Relaxed structures from a DFT study of interstitial K in Ta2O5 (C2/c)

They can include metastable forms and reference structures, such as a clean host or a free molecule. Learned potentials proposed many of the starting structures, and made any amorphous part.

A periodic cell (KO50Ta20, charge +1), relaxed in r2SCAN:
71
Lattice="6.4114 -7.3006 0.0282 -7.7548 -2.4335 5.341 -5.068 -7.3006 -5.3974" pbc="T T T"
Ta -0.735 -13.384 -4.063
Ta -3.701 -10.958 -3.962
O -5.392 -6.802 -3.986
Ta -3.616 -6.07 -3.982
O -1.821 -14.927 -3.417
O -1.845 -10.11 -3.395
O 2.127 -11.852 -2.88
O -4.361 -9.472 -2.833
O -7.183 -9.972 -2.658
O -0.819 -7.552 -2.659
O -0.783 -12.425 -2.487
O -3.319 -11.814 -2.028
O 3.182 -9.427 -1.976
O -3.301 -6.93 -2.018
Ta -7.95 -8.49 -1.6
Ta -1.476 -10.885 -1.454
Ta -1.45 -6.06 -1.45
O 0.376 -5.421 -1.454
O -6.091 -12.668 -1.362
O 0.314 -10.19 -1.381
Ta -4.31 -13.383 -1.332
Ta 2.086 -10.904 -1.296
Ta -4.334 -8.46 -1.288
O -6.162 -7.842 -1.278
Ta 2.172 -6.033 -1.113
O -2.464 -14.232 -0.708
O -8.949 -11.916 -0.738
O -2.519 -9.326 -0.739
O -2.425 -4.505 -0.743
O 3.998 -6.924 -0.582
O -4.972 -14.891 -0.203
O -8.097 -9.653 -0.159
O -4.896 -5.119 -0.241
O 1.38 -2.713 -0.151
O -4.986 -9.948 -0.07
O 1.399 -7.549 -0.116
O -7.852 -14.322 0.144
O -1.465 -7.019 0.112
O -1.415 -2.132 0.143
O -1.58 -11.735 0.152
O -10.436 -10.112 0.648
O -3.967 -2.774 0.628
O -4.005 -12.529 0.654
O -4.021 -7.616 0.68
O 2.454 -5.195 0.739
Ta -8.616 -11.062 1.167
Ta -2.166 -8.527 1.224
O -6.745 -6.348 1.237
Ta -8.602 -5.957 1.219
Ta -2.108 -3.644 1.187
O -6.77 -11.572 1.314
O -0.4 -9.255 1.279
K -6.809 -8.566 1.338
O -0.364 -4.425 1.305
Ta -4.939 -11.013 1.44
Ta 1.364 -8.578 1.399
Ta -4.887 -5.949 1.402
O -9.495 -7.625 1.91
O -3.098 -10.093 1.976
O -3.106 -5.181 1.993
O 0.73 -7.039 2.508
O -5.602 -4.486 2.502
O -5.427 -9.62 2.775
O -2.14 -7.575 2.806
O -8.532 -5.103 2.833
O -4.652 -6.949 3.318
O -4.708 -2.065 3.288
Ta -2.782 -6.094 3.941
Ta -2.784 -10.886 3.956
O -1.023 -10.174 4.035
Ta -5.684 -3.616 4.107

A periodic cell (KO50Ta20, charge -1), relaxed in r2SCAN:
71
Lattice="6.4114 -7.3006 0.0282 -7.7548 -2.4335 5.341 -5.068 -7.3006 -5.3974" pbc="T T T"
Ta -0.819 -13.493 -4.214
O 1.02 -13.992 -4.048
Ta -3.578 -10.951 -3.962
K 1.026 -11.032 -4.042
Ta -3.544 -6.176 -3.901
O -1.826 -14.984 -3.401
O -1.715 -10.066 -3.443
O -4.272 -9.428 -2.934
O -0.774 -12.426 -2.679
O -4.043 -4.768 -2.589
O -7.133 -9.999 -2.527
O -0.718 -7.536 -2.533
O -3.24 -11.817 -2.04
O 3.144 -9.391 -2.033
O -3.167 -7.009 -1.981
Ta -1.414 -10.948 -1.489
O 0.423 -10.29 -1.5
Ta -7.845 -8.462 -1.511
Ta -1.398 -6.014 -1.452
O -6.051 -7.754 -1.407
Ta -4.299 -13.369 -1.264
O -6.116 -12.72 -1.284
Ta -4.294 -8.484 -1.331
O 0.372 -5.312 -1.345
Ta 2.114 -6.061 -1.234
Ta 2.201 -10.896 -1.119
O -8.832 -11.806 -0.754
O -2.448 -14.208 -0.745
O -2.39 -9.382 -0.75
O 3.908 -7.071 -0.708
O -2.368 -4.501 -0.628
O -8.055 -14.526 -0.181
O -4.855 -9.989 -0.246
O 1.418 -7.591 -0.156
O -4.988 -5.113 -0.152
O 1.481 -2.733 -0.176
O -4.929 -14.83 -0.065
O -1.396 -11.894 0.09
O -7.941 -9.328 0.1
O -1.369 -7.016 0.104
O -1.389 -2.171 0.163
O -10.37 -10.111 0.614
O -3.927 -7.651 0.62
O -3.952 -12.485 0.659
O 2.42 -5.245 0.685
O -3.9 -2.771 0.699
Ta -2.049 -8.527 1.148
O -6.696 -11.238 1.22
Ta -8.545 -10.836 1.193
Ta -8.519 -6.095 1.166
O -0.318 -9.322 1.298
O -6.761 -6.84 1.25
Ta -2.023 -3.665 1.289
Ta -4.845 -10.83 1.402
Ta 1.413 -8.532 1.437
Ta -4.992 -6.16 1.358
O -0.286 -4.409 1.389
O -9.463 -7.658 1.916
O -3.14 -5.207 1.915
O -3.05 -10.055 1.983
O -5.559 -9.364 2.488
O -5.646 -4.621 2.476
O 0.738 -7.067 2.566
O -2.075 -7.54 2.704
O -8.511 -5.15 2.768
O -4.671 -6.939 3.277
O -4.621 -2.103 3.337
Ta -2.836 -6.062 3.767
Ta -2.732 -10.977 3.923
O -0.981 -10.241 4.032
Ta -5.617 -3.674 4.04

A periodic cell (KO50Ta20, atomic moments summing to 0.8 μB), relaxed in r2SCAN:
71
Lattice="6.4114 -7.3006 0.0282 -7.7548 -2.4335 5.341 -5.068 -7.3006 -5.3974" pbc="T T T"
Ta -0.731 -13.388 -4.062
Ta -3.698 -10.957 -3.957
O -5.396 -6.814 -3.989
Ta -3.617 -6.071 -3.966
O -1.832 -14.928 -3.426
O -1.858 -10.108 -3.389
O 2.11 -11.848 -2.888
O -4.368 -9.481 -2.829
O -7.188 -9.969 -2.668
O -0.822 -7.549 -2.661
O -0.777 -12.423 -2.486
O -3.321 -11.82 -2.025
O 3.19 -9.426 -1.963
O -3.295 -6.933 -2.022
Ta -7.949 -8.487 -1.605
Ta -1.476 -10.884 -1.459
Ta -1.453 -6.065 -1.462
O 0.378 -5.418 -1.469
O -6.092 -12.666 -1.358
O 0.316 -10.187 -1.372
Ta -4.314 -13.388 -1.323
Ta 2.083 -10.907 -1.293
Ta -4.338 -8.472 -1.276
O -6.163 -7.841 -1.278
Ta 2.168 -6.025 -1.112
O -2.464 -14.231 -0.708
O -8.955 -11.92 -0.746
O -2.506 -9.326 -0.736
O -2.434 -4.502 -0.739
O 3.999 -6.925 -0.582
O -4.974 -14.891 -0.198
O -8.098 -9.653 -0.162
O -4.899 -5.118 -0.242
O -4.979 -9.948 -0.064
O 1.393 -7.543 -0.116
O 1.378 -2.713 -0.15
O -7.85 -14.324 0.146
O -1.578 -11.742 0.149
O -1.453 -7.015 0.11
O -1.415 -2.134 0.135
O -10.44 -10.106 0.643
O -3.97 -2.773 0.632
O -4.005 -12.531 0.651
O -4.004 -7.613 0.676
O 2.461 -5.194 0.741
Ta -8.619 -11.056 1.156
Ta -2.164 -8.52 1.217
O -6.744 -6.351 1.24
Ta -8.599 -5.958 1.213
Ta -2.106 -3.65 1.178
O -6.774 -11.556 1.314
O -0.397 -9.255 1.284
K -6.797 -8.576 1.327
O -0.363 -4.43 1.309
Ta 1.367 -8.578 1.398
Ta -4.89 -5.952 1.405
Ta -4.937 -11.018 1.456
O -9.51 -7.624 1.914
O -3.095 -10.087 1.972
O -3.098 -5.182 1.995
O 0.727 -7.04 2.514
O -5.598 -4.482 2.499
O -5.425 -9.617 2.78
O -2.14 -7.575 2.81
O -8.528 -5.102 2.833
O -4.651 -6.945 3.32
O -4.712 -2.061 3.289
Ta -2.784 -10.883 3.948
Ta -2.781 -6.096 3.941
O -1.021 -10.173 4.033
Ta -5.683 -3.616 4.111

A periodic cell (KO120Ta48, charge +1), relaxed in r2SCAN:
169
Lattice="-12.8228 0 -0.0563 -3.7247 7.3006 -10.7666 -3.7247 -7.3006 -10.7666" pbc="T T T"
O -17.886 -0.392 -20.899
O -7.783 0.538 -20.186
O -10.502 -0.395 -19.534
O -15.998 -0.256 -18.861
O -12.844 0.087 -18.755
O -11.994 -2.175 -18.151
O -18.455 0.353 -18.219
Ta -10.181 -1.218 -17.584
Ta -16.63 1.234 -17.642
O -14.794 1.851 -17.638
O -8.421 -0.496 -17.492
Ta -6.645 -1.21 -17.422
Ta -12.996 1.235 -17.306
O -17.651 -2.091 -16.896
O -17.623 2.786 -16.905
O -11.162 0.332 -16.779
O -7.338 -2.701 -16.296
O -13.759 -0.26 -16.266
O -7.321 2.165 -16.322
O -16.612 0.246 -16.095
O -10.199 -2.178 -16.005
O -10.218 2.707 -16.001
O -12.744 -2.786 -15.489
O -6.301 -0.342 -15.48
O -12.706 2.084 -15.459
Ta -10.909 -3.65 -14.907
Ta -17.313 -1.24 -14.94
Ta -10.833 1.182 -14.878
O -15.529 2.923 -14.885
Ta -17.297 3.656 -14.95
O -9.14 -4.378 -14.779
O -15.545 -1.966 -14.845
O -9.073 0.477 -14.796
Ta -7.301 1.212 -14.75
Ta -13.761 3.653 -14.754
Ta -7.371 -3.646 -14.715
Ta -13.779 -1.261 -14.727
O -11.91 -0.337 -14.17
O -5.489 2.099 -14.165
O -11.923 4.515 -14.174
O -5.512 -2.776 -14.138
O -14.45 -4.594 -13.666
O -14.469 5.123 -13.657
O -8.012 -2.123 -13.633
O -14.439 0.258 -13.633
O -8.011 2.71 -13.639
O -17.297 -0.252 -13.389
O -17.328 4.601 -13.368
O -17.347 -5.135 -13.343
O -10.92 -2.707 -13.318
O -10.872 2.149 -13.306
O -7.045 -4.514 -12.759
O -13.423 -2.084 -12.807
O -6.97 0.378 -12.796
O -13.406 2.774 -12.832
O -7.015 5.209 -12.768
Ta -11.67 -6.068 -12.355
Ta -11.568 -1.15 -12.257
Ta -5.177 -3.612 -12.183
O -16.217 -2.935 -12.157
Ta -5.135 1.265 -12.217
O -16.193 1.978 -12.185
Ta -11.565 3.648 -12.233
Ta -5.2 6.091 -12.186
Ta -14.437 -3.639 -12.09
Ta -8.002 -1.143 -12.071
O -9.788 -0.462 -12.148
Ta -14.422 1.246 -12.083
Ta -8.027 3.644 -12.059
O -9.796 4.382 -12.127
Ta -14.489 6.085 -12.077
Ta -8.041 -6.062 -12.02
O -9.873 -5.444 -12.028
O -12.587 -4.503 -11.489
O -6.156 -2.043 -11.475
O -12.59 0.396 -11.507
O -6.173 2.783 -11.473
O -12.675 5.123 -11.511
O -15.09 -5.14 -10.97
O -8.62 -2.658 -10.977
O -15.112 -0.238 -10.952
O -15.16 4.576 -10.963
O -11.813 -7.221 -10.913
O -8.693 2.155 -10.939
O -8.678 7.049 -10.804
O -5.21 -4.582 -10.615
O -11.675 -2.016 -10.647
O -5.133 0.307 -10.635
O -11.568 2.724 -10.635
O -5.175 5.128 -10.617
O -7.741 -5.192 -10.053
O -14.136 -2.745 -10.129
O -7.66 -0.317 -10.104
O -14.084 2.094 -10.126
O -7.662 4.471 -10.091
Ta -12.322 5.957 -9.596
Ta -5.848 -6.1 -9.504
O -10.47 -3.911 -9.469
Ta -12.34 -3.507 -9.545
Ta -5.811 -1.173 -9.529
Ta -12.244 1.206 -9.546
Ta -5.817 3.608 -9.502
Ta -15.093 -6.094 -9.394
K -10.487 -6.147 -9.434
Ta -8.602 -3.513 -9.354
O -4.06 -1.925 -9.421
Ta -15.131 -1.175 -9.37
O -10.471 0.496 -9.448
Ta -8.699 1.206 -9.354
O -4.061 2.869 -9.421
Ta -15.129 3.605 -9.395
O -10.472 5.448 -9.445
Ta -8.622 5.964 -9.303
O -13.199 -5.188 -8.845
O -6.807 -2.741 -8.768
O -13.28 -0.319 -8.795
O -6.86 2.095 -8.772
O -13.282 4.467 -8.807
O -9.375 2.722 -8.262
O -2.909 -4.58 -8.227
O -9.279 -2.03 -8.248
O -2.985 0.304 -8.204
O -2.944 5.128 -8.224
O -12.252 2.154 -7.96
O -5.855 -5.139 -7.93
O -12.303 -2.659 -7.919
O -5.828 -0.235 -7.947
O -5.785 4.574 -7.932
O -8.358 -4.501 -7.413
O -14.779 -2.047 -7.425
O -8.352 0.39 -7.394
O -14.771 2.783 -7.424
Ta -6.502 -3.638 -6.81
Ta -12.939 -1.143 -6.829
Ta -6.519 1.247 -6.815
Ta -12.915 3.643 -6.838
O -11.147 4.381 -6.77
Ta -2.94 -3.613 -6.656
O -4.724 -2.934 -6.74
O -11.154 -0.458 -6.747
O -4.749 1.979 -6.712
Ta -9.376 3.648 -6.665
Ta -9.375 -1.152 -6.644
Ta -2.985 1.264 -6.624
O -7.521 -2.084 -6.093
O -13.972 0.377 -6.103
O -7.538 2.773 -6.065
O -10.023 -2.706 -5.576
O -10.07 2.149 -5.591
O -3.645 -0.251 -5.508
O -12.93 -2.124 -5.267
O -6.503 0.256 -5.267
O -12.931 2.709 -5.259
O -2.607 -2.775 -4.704
O -9.032 -0.338 -4.727
O -2.63 2.098 -4.677
Ta -7.165 -1.262 -4.172
O -5.399 -1.967 -4.053
O -11.869 0.476 -4.1
Ta -13.64 1.212 -4.147
Ta -3.632 -1.239 -3.956
Ta -10.108 1.18 -4.02
O -1.817 -0.342 -3.361
O -8.236 2.084 -3.439
O -4.329 0.245 -2.799
O -7.182 -0.257 -2.637
O -9.779 0.332 -2.116
O -12.523 -0.494 -1.405
O -2.488 0.351 -0.676

A periodic cell (KO120Ta48, charge -1), relaxed in r2SCAN:
169
Lattice="-12.8228 0 -0.0563 -3.7247 7.3006 -10.7666 -3.7247 -7.3006 -10.7666" pbc="T T T"
O -17.791 -0.407 -20.883
O -7.787 0.598 -20.183
O -10.606 -0.409 -19.545
O -13.093 0.249 -19.015
O -15.915 -0.297 -18.728
O -12.089 -2.093 -18.157
O -18.39 0.24 -18.161
Ta -10.23 -1.222 -17.588
Ta -16.596 1.222 -17.62
O -8.467 -0.484 -17.502
O -14.832 1.927 -17.505
Ta -6.698 -1.22 -17.398
Ta -13.057 1.219 -17.444
O -17.675 -2.102 -16.861
O -11.238 0.339 -16.872
O -17.575 2.761 -16.808
O -7.384 -2.721 -16.328
O -13.742 -0.272 -16.309
O -7.352 2.184 -16.225
O -10.204 2.669 -16.07
O -10.252 -2.16 -16.001
O -16.617 0.249 -16.037
O -12.769 -2.78 -15.467
O -6.341 -0.351 -15.46
O -12.715 2.092 -15.502
Ta -10.948 -3.657 -14.889
Ta -17.314 -1.218 -14.941
Ta -10.9 1.193 -14.918
Ta -17.252 3.616 -14.911
O -9.181 -4.395 -14.845
Ta -7.417 -3.687 -14.751
O -15.549 -1.954 -14.81
O -9.134 0.464 -14.814
O -15.488 2.906 -14.813
Ta -13.721 3.644 -14.77
Ta -13.781 -1.226 -14.728
Ta -7.367 1.17 -14.695
O -5.564 -2.778 -14.194
O -11.924 -0.341 -14.173
O -11.901 4.521 -14.193
O -5.501 2.096 -14.14
O -14.429 0.304 -13.653
O -14.418 5.141 -13.66
O -14.463 -4.63 -13.587
O -8.049 -2.163 -13.634
O -8.033 2.687 -13.598
O -17.319 -5.115 -13.438
O -10.886 2.175 -13.357
O -10.923 -2.701 -13.318
O -17.334 -0.27 -13.345
O -17.285 4.58 -13.333
O -7.095 -4.538 -12.851
O -13.44 -2.084 -12.782
O -7.014 0.35 -12.776
O -13.385 2.804 -12.818
O -6.995 5.2 -12.799
Ta -5.262 -3.623 -12.335
Ta -11.613 -6.081 -12.216
O -9.839 -5.372 -12.156
Ta -11.599 -1.187 -12.216
Ta -5.158 1.274 -12.231
O -16.202 1.973 -12.17
Ta -11.545 3.692 -12.248
O -9.785 4.41 -12.156
Ta -5.147 6.081 -12.205
O -16.285 -3.009 -12.052
Ta -8.038 -1.207 -12.055
O -9.809 -0.499 -12.133
Ta -14.419 1.284 -12.091
Ta -8.01 3.68 -12.051
Ta -14.437 6.078 -12.073
Ta -8.075 -6.076 -12.035
Ta -14.464 -3.646 -12.026
O -12.608 -4.519 -11.471
O -6.177 -2.064 -11.462
O -12.574 0.388 -11.499
O -6.182 2.825 -11.478
O -12.581 5.207 -11.504
O -15.045 -0.232 -11.007
O -15.106 4.582 -10.962
O -5.408 -4.788 -10.892
O -8.682 -2.704 -10.942
O -8.705 2.195 -10.918
O -8.755 7.006 -10.93
O -15.075 -5.115 -10.821
O -11.543 2.736 -10.662
O -11.577 -7.053 -10.646
O -11.618 -2.145 -10.645
O -5.263 0.414 -10.614
O -5.154 5.15 -10.605
O -7.759 -5.255 -10.095
O -14.139 -2.75 -10.081
O -7.73 -0.311 -10.1
O -14.072 2.111 -10.129
O -7.674 4.524 -10.094
Ta -5.914 -6.216 -9.593
Ta -12.225 1.256 -9.558
Ta -12.261 -3.671 -9.536
Ta -5.927 -1.08 -9.519
Ta -5.833 3.637 -9.524
Ta -12.224 6.042 -9.532
O -10.472 -4.323 -9.443
Ta -8.682 -3.664 -9.358
K -4.068 -3.733 -9.41
O -4.061 -1.489 -9.433
Ta -15.02 -1.083 -9.375
O -10.473 0.503 -9.447
O -4.061 2.924 -9.418
Ta -15.112 3.637 -9.372
O -10.473 5.287 -9.447
Ta -8.722 6.04 -9.361
Ta -15.033 -6.212 -9.302
Ta -8.722 1.256 -9.337
O -13.185 -5.26 -8.8
O -6.806 -2.748 -8.815
O -13.215 -0.309 -8.793
O -6.871 2.11 -8.766
O -13.273 4.523 -8.8
O -9.326 -2.143 -8.247
O -2.866 0.408 -8.224
O -9.401 2.735 -8.231
O -2.968 5.15 -8.232
O -5.875 -5.117 -8.075
O -15.533 -4.786 -8.001
O -12.269 -2.705 -7.954
O -12.24 2.195 -7.977
O -5.888 -0.234 -7.886
O -5.841 4.582 -7.933
O -8.336 -4.519 -7.421
O -14.773 -2.063 -7.438
O -8.368 0.387 -7.397
O -14.763 2.821 -7.418
Ta -6.484 -3.65 -6.865
O -4.66 -3.014 -6.844
Ta -12.906 -1.208 -6.842
O -11.136 -0.5 -6.762
Ta -6.526 1.284 -6.804
Ta -12.935 3.679 -6.844
Ta -9.344 -1.186 -6.674
O -4.743 1.975 -6.721
O -11.161 4.41 -6.739
Ta -2.966 1.271 -6.608
Ta -9.4 3.693 -6.645
Ta -2.861 -3.621 -6.5
O -7.507 -2.086 -6.112
O -13.933 0.349 -6.119
O -7.559 2.803 -6.076
O -10.023 -2.7 -5.575
O -3.614 -0.268 -5.546
O -10.059 2.176 -5.536
O -12.897 -2.164 -5.262
O -12.91 2.686 -5.297
O -6.515 0.303 -5.243
O -9.02 -0.339 -4.72
O -2.621 2.096 -4.696
O -2.559 -2.778 -4.643
Ta -7.166 -1.225 -4.166
Ta -13.58 1.169 -4.2
O -5.396 -1.953 -4.082
O -11.812 0.464 -4.078
Ta -10.048 1.196 -3.973
Ta -3.635 -1.214 -3.95
O -1.78 -0.352 -3.377
O -8.229 2.093 -3.391
O -4.326 0.252 -2.855
O -7.201 -0.271 -2.586
O -9.706 0.34 -2.022
O -12.476 -0.483 -1.39
O -2.554 0.239 -0.734

A periodic cell (KO120Ta48, atomic moments summing to 0.8 μB), relaxed in r2SCAN:
169
Lattice="-12.8228 0 -0.0563 -3.7247 7.3006 -10.7666 -3.7247 -7.3006 -10.7666" pbc="T T T"
O -17.886 -0.386 -20.898
O -7.792 0.54 -20.189
O -10.491 -0.401 -19.535
O -16.016 -0.258 -18.873
O -12.841 0.09 -18.754
O -11.997 -2.186 -18.152
O -18.479 0.347 -18.225
Ta -16.619 1.218 -17.661
Ta -10.182 -1.218 -17.589
O -14.794 1.847 -17.64
O -8.425 -0.506 -17.491
Ta -6.643 -1.211 -17.428
Ta -12.991 1.247 -17.301
O -17.659 -2.102 -16.902
O -17.645 2.782 -16.911
O -11.162 0.322 -16.783
O -7.346 -2.707 -16.297
O -13.758 -0.257 -16.262
O -7.337 2.165 -16.321
O -16.62 0.229 -16.104
O -10.201 -2.186 -16.007
O -10.214 2.702 -16.005
O -12.75 -2.791 -15.493
O -6.309 -0.348 -15.48
O -12.696 2.087 -15.44
Ta -17.301 3.64 -14.967
Ta -10.911 -3.652 -14.914
Ta -17.316 -1.239 -14.949
Ta -10.841 1.179 -14.884
O -15.535 2.911 -14.882
O -9.143 -4.383 -14.778
O -15.549 -1.974 -14.848
O -9.077 0.474 -14.789
Ta -13.771 3.646 -14.755
Ta -7.374 -3.647 -14.717
Ta -13.785 -1.262 -14.73
Ta -7.309 1.211 -14.749
O -11.915 -0.343 -14.17
O -5.493 2.088 -14.169
O -11.92 4.511 -14.178
O -5.519 -2.78 -14.143
O -14.455 -4.596 -13.669
O -14.466 5.116 -13.655
O -8.019 -2.127 -13.633
O -14.448 0.251 -13.633
O -8.009 2.708 -13.635
O -17.302 -0.26 -13.388
O -17.344 4.594 -13.383
O -17.348 -5.14 -13.347
O -10.925 -2.713 -13.321
O -10.878 2.142 -13.308
O -7.047 -4.518 -12.761
O -13.427 -2.087 -12.809
O -6.975 0.37 -12.795
O -13.411 2.764 -12.832
O -7.025 5.21 -12.769
Ta -11.671 -6.071 -12.36
Ta -11.574 -1.157 -12.261
Ta -5.185 -3.618 -12.188
O -16.223 -2.938 -12.165
Ta -5.138 1.259 -12.223
O -16.2 1.975 -12.188
Ta -11.564 3.643 -12.236
Ta -5.202 6.081 -12.194
Ta -14.446 -3.644 -12.089
Ta -8.009 -1.147 -12.07
O -9.795 -0.465 -12.149
Ta -14.425 1.245 -12.085
Ta -8.031 3.646 -12.051
O -9.797 4.381 -12.133
Ta -14.488 6.085 -12.072
Ta -8.045 -6.072 -12.017
O -9.877 -5.446 -12.029
O -12.589 -4.507 -11.491
O -6.162 -2.047 -11.477
O -12.596 0.39 -11.51
O -6.176 2.773 -11.478
O -12.692 5.11 -11.535
O -15.096 -5.139 -10.973
O -8.629 -2.663 -10.981
O -15.118 -0.241 -10.951
O -15.172 4.575 -10.961
O -8.701 2.149 -10.939
O -8.676 7.054 -10.805
O -11.676 -2.023 -10.65
O -5.211 -4.584 -10.622
O -5.134 0.303 -10.637
O -11.574 2.717 -10.633
O -5.173 5.116 -10.623
O -7.743 -5.19 -10.056
O -14.139 -2.749 -10.132
O -7.663 -0.321 -10.105
O -14.091 2.089 -10.126
O -7.661 4.463 -10.092
Ta -12.247 1.203 -9.552
Ta -12.334 5.94 -9.615
Ta -5.858 -6.106 -9.51
O -10.472 -3.919 -9.464
Ta -12.343 -3.515 -9.547
Ta -5.814 -1.177 -9.534
Ta -5.826 3.607 -9.508
K -10.496 -6.16 -9.431
Ta -15.101 -6.1 -9.394
Ta -8.608 -3.513 -9.351
O -4.063 -1.932 -9.425
Ta -15.134 -1.179 -9.371
O -10.476 0.49 -9.448
Ta -8.703 1.203 -9.353
O -4.069 2.858 -9.423
Ta -15.141 3.601 -9.396
O -10.476 5.459 -9.441
Ta -8.63 5.968 -9.291
O -13.212 -5.184 -8.848
O -6.806 -2.743 -8.771
O -13.285 -0.324 -8.798
O -6.867 2.088 -8.774
O -13.293 4.455 -8.807
O -9.278 -2.023 -8.257
O -9.384 2.719 -8.265
O -2.911 -4.58 -8.23
O -2.992 0.3 -8.207
O -2.957 5.121 -8.229
O -5.83 -0.24 -7.951
O -12.259 2.144 -7.959
O -5.86 -5.142 -7.933
O -12.306 -2.664 -7.921
O -5.791 4.564 -7.933
O -8.36 -4.494 -7.416
O -14.783 -2.047 -7.429
O -8.355 0.388 -7.395
O -14.779 2.776 -7.424
Ta -6.498 -3.64 -6.815
Ta -12.943 -1.147 -6.833
O -11.159 -0.458 -6.752
Ta -6.527 1.239 -6.819
Ta -12.92 3.636 -6.844
O -11.155 4.377 -6.771
Ta -2.934 -3.622 -6.655
O -4.726 -2.937 -6.742
O -4.755 1.975 -6.714
Ta -9.383 3.646 -6.667
Ta -9.382 -1.161 -6.641
Ta -2.993 1.259 -6.625
O -7.522 -2.084 -6.095
O -13.978 0.372 -6.106
O -7.544 2.768 -6.067
O -10.026 -2.703 -5.582
O -10.077 2.144 -5.596
O -3.653 -0.255 -5.51
O -12.931 -2.128 -5.272
O -6.505 0.253 -5.27
O -12.936 2.704 -5.261
O -2.614 -2.774 -4.7
O -9.036 -0.338 -4.728
O -2.635 2.092 -4.679
Ta -7.173 -1.27 -4.175
Ta -13.646 1.208 -4.151
O -5.403 -1.97 -4.055
O -11.873 0.471 -4.106
Ta -3.637 -1.244 -3.956
Ta -10.113 1.178 -4.021
O -1.825 -0.341 -3.367
O -8.24 2.08 -3.442
O -4.334 0.245 -2.803
O -7.185 -0.258 -2.643
O -9.785 0.332 -2.123
O -12.529 -0.504 -1.42
O -2.491 0.348 -0.682
O -8.091 0.072 -0.159

A periodic cell (KO50Ta20, charge +1), relaxed in HSE06:
71
Lattice="6.4114 -7.3006 0.0282 -7.7548 -2.4335 5.341 -5.068 -7.3006 -5.3974" pbc="T T T"
Ta -0.736 -13.381 -4.071
Ta -3.696 -10.951 -3.958
O -5.391 -6.77 -3.989
Ta -3.611 -6.064 -3.977
O -1.817 -14.923 -3.4
O -1.841 -10.096 -3.39
O 2.138 -11.86 -2.863
O -4.346 -9.478 -2.816
O -7.198 -9.964 -2.676
O -0.833 -7.543 -2.677
O -0.798 -12.42 -2.51
O -3.319 -11.822 -2.037
O 3.175 -9.435 -1.986
O -3.302 -6.939 -2.024
Ta -7.949 -8.498 -1.591
Ta -1.477 -10.894 -1.458
Ta -1.454 -6.065 -1.454
O -6.09 -12.703 -1.362
O 0.314 -10.226 -1.381
O 0.372 -5.449 -1.45
Ta -4.302 -13.39 -1.327
Ta 2.088 -10.912 -1.292
Ta -4.327 -8.466 -1.284
O -6.156 -7.874 -1.281
Ta 2.168 -6.041 -1.125
O -2.461 -14.239 -0.701
O -8.943 -11.921 -0.727
O -2.516 -9.334 -0.733
O -2.425 -4.514 -0.734
O 3.992 -6.928 -0.576
O -4.958 -14.883 -0.184
O -8.096 -9.649 -0.161
O -4.885 -5.115 -0.221
O -4.966 -9.943 -0.053
O 1.413 -7.54 -0.097
O 1.396 -2.704 -0.132
O -7.867 -14.33 0.125
O -1.589 -11.749 0.133
O -1.478 -7.025 0.094
O -1.433 -2.138 0.122
O -10.432 -10.103 0.644
O -3.971 -2.767 0.621
O -4.002 -12.515 0.653
O -4.019 -7.607 0.67
O 2.451 -5.191 0.723
Ta -8.613 -11.047 1.163
Ta -2.172 -8.523 1.221
O -6.747 -6.344 1.246
Ta -8.601 -5.958 1.217
Ta -2.113 -3.637 1.182
O -6.769 -11.539 1.314
O -0.401 -9.223 1.28
K -6.803 -8.566 1.335
O -0.364 -4.389 1.307
Ta -4.941 -11.001 1.446
Ta 1.364 -8.572 1.402
Ta -4.89 -5.95 1.408
O -9.498 -7.613 1.922
O -3.099 -10.086 1.977
O -3.113 -5.174 1.996
O 0.744 -7.046 2.527
O -5.588 -4.495 2.523
O -5.428 -9.617 2.775
O -2.155 -7.567 2.787
O -8.548 -5.095 2.816
O -4.656 -6.953 3.314
O -4.704 -2.067 3.279
Ta -2.794 -10.888 3.949
Ta -2.787 -6.102 3.937
O -1.024 -10.211 4.035
Ta -5.676 -3.616 4.115

A periodic cell (KO50Ta20, net moment 1 μB), relaxed in HSE06:
71
Lattice="6.4114 -7.3006 0.0282 -7.7548 -2.4335 5.341 -5.068 -7.3006 -5.3974" pbc="T T T"
Ta -0.732 -13.386 -4.069
Ta -3.694 -10.949 -3.952
O -5.395 -6.781 -3.992
Ta -3.61 -6.065 -3.961
O -1.829 -14.924 -3.411
O -1.856 -10.096 -3.385
O 2.121 -11.858 -2.869
O -4.352 -9.486 -2.811
O -7.203 -9.961 -2.686
O -0.837 -7.539 -2.677
O -0.79 -12.418 -2.51
O -3.321 -11.829 -2.034
O 3.186 -9.435 -1.972
O -3.294 -6.941 -2.027
Ta -7.946 -8.493 -1.595
Ta -1.477 -10.892 -1.465
Ta -1.457 -6.072 -1.468
O 0.374 -5.446 -1.463
O -6.092 -12.701 -1.359
O 0.316 -10.222 -1.371
Ta -4.306 -13.393 -1.317
Ta 2.086 -10.913 -1.291
Ta -4.333 -8.481 -1.268
O -6.158 -7.871 -1.282
Ta 2.163 -6.034 -1.122
O -2.463 -14.237 -0.702
O -8.949 -11.926 -0.736
O -2.501 -9.334 -0.731
O -2.434 -4.511 -0.73
O 3.994 -6.929 -0.576
O -4.96 -14.883 -0.178
O -8.097 -9.648 -0.164
O -4.887 -5.112 -0.222
O 1.407 -7.535 -0.096
O 1.394 -2.705 -0.131
O -4.96 -9.941 -0.046
O -7.866 -14.333 0.126
O -1.588 -11.754 0.129
O -1.467 -7.021 0.093
O -1.431 -2.139 0.115
O -4.002 -12.519 0.65
O -10.438 -10.098 0.638
O -3.974 -2.765 0.625
O -4.002 -7.602 0.668
O 2.458 -5.19 0.724
Ta -8.614 -11.043 1.152
Ta -2.169 -8.516 1.212
O -6.745 -6.347 1.246
Ta -8.597 -5.956 1.208
Ta -2.11 -3.644 1.174
O -6.774 -11.524 1.312
O -0.398 -9.224 1.285
K -6.794 -8.577 1.326
O -0.364 -4.395 1.311
Ta 1.366 -8.572 1.401
Ta -4.896 -5.953 1.409
Ta -4.939 -11.008 1.463
O -9.512 -7.612 1.923
O -3.094 -10.078 1.975
O -3.106 -5.176 1.998
O 0.742 -7.046 2.533
O -5.584 -4.492 2.52
O -5.426 -9.615 2.783
O -2.155 -7.566 2.79
O -8.543 -5.094 2.814
O -4.654 -6.951 3.316
O -4.709 -2.064 3.281
Ta -2.794 -10.886 3.941
Ta -2.787 -6.103 3.937
O -1.022 -10.21 4.032
Ta -5.675 -3.617 4.118
